Relaxed crystal structures

VO2 (P42/mnm), relaxed in SCAN:
{"group": "P4_2/mnm", "cell": {"a": 4.531, "c": 2.827}, "sites": [["V", "2a", 0, 0, 0], ["O", "4f", 0.3006, 0.3006, 0]]}

V7WO16 (Fmmm), relaxed in r2SCAN:
{"group": "Fmmm", "cell": {"a": 12.893, "b": 12.998, "c": 5.741}, "sites": [["W", "4a", 0, 0, 0], ["V", "4b", 0, 0, 0.5], ["V", "8c", 0, 0.25, 0.25], ["V", "8d", 0.25, 0, 0.25], ["V", "8e", 0.25, 0.25, 0], ["O", "8g", 0.1487, 0, 0], ["O", "8g", 0.3522, 0, 0], ["O", "16o", 0.0991, 0.2511, 0], ["O", "16m", 0, 0.0999, 0.2423], ["O", "16k", 0.25, 0.1501, 0.25]]}

VO2 (P42nm), relaxed in r2SCAN:
{"group": "P4_2nm", "cell": {"a": 4.535, "c": 2.845}, "sites": [["V", "2a", 0, 0, 0], ["O", "4c", 0.2007, 0.2007, 0.4614]]}

TiV2O6 (P42/mnm), relaxed in r2SCAN:
{"group": "P4_2/mnm", "cell": {"a": 4.507, "c": 8.844}, "sites": [["Ti", "2a", 0, 0, 0], ["V", "4e", 0, 0, 0.3344], ["O", "4f", 0.3052, 0.3052, 0], ["O", "8j", 0.2963, 0.2963, 0.3327]]}

AlV2O6 (P42/mnm), relaxed in r2SCAN:
{"group": "P4_2/mnm", "cell": {"a": 4.441, "c": 8.563}, "sites": [["Al", "2a", 0, 0, 0], ["V", "4e", 0, 0, 0.3359], ["O", "4f", 0.2995, 0.2995, 0], ["O", "8j", 0.3013, 0.3013, 0.3343]]}

LiV2O4 (Fd-3m), relaxed in SCAN:
{"group": "Fd-3m", "origin": 2, "cell": {"a": 8.2}, "sites": [["Li", "8a", 0.125, 0.125, 0.125], ["V", "16d", 0.5, 0.5, 0.5], ["O", "32e", 0.2604, 0.2604, 0.2604]]}

VO2 (Pbcn), relaxed in r2SCAN:
{"group": "Pbcn", "cell": {"a": 4.441, "b": 5.45, "c": 9.683}, "sites": [["V", "4a", 0, 0, 0], ["V", "4c", 0, 0.3321, 0.25], ["O", "8d", 0.2666, 0.5246, 0.3285], ["O", "8d", 0.2128, 0.2746, 0.0833]]}

VO2 (P21/c), relaxed in SCAN:
{"group": "P2_1/c", "cell": {"a": 5.241, "b": 5.265, "c": 5.384, "beta": 117.97}, "sites": [["V", "4e", 0.247, 0.1053, 0.2658], ["O", "4e", 0.0359, 0.1069, 0.8182], ["O", "4e", 0.4493, 0.1392, 0.6537]]}

VO2 (P42nm), no spin, relaxed in r2SCAN:
{"group": "P4_2nm", "cell": {"a": 4.548, "c": 2.798}, "sites": [["V", "2a", 0, 0, 0], ["O", "4c", 0.2026, 0.2026, 0.4593]]}
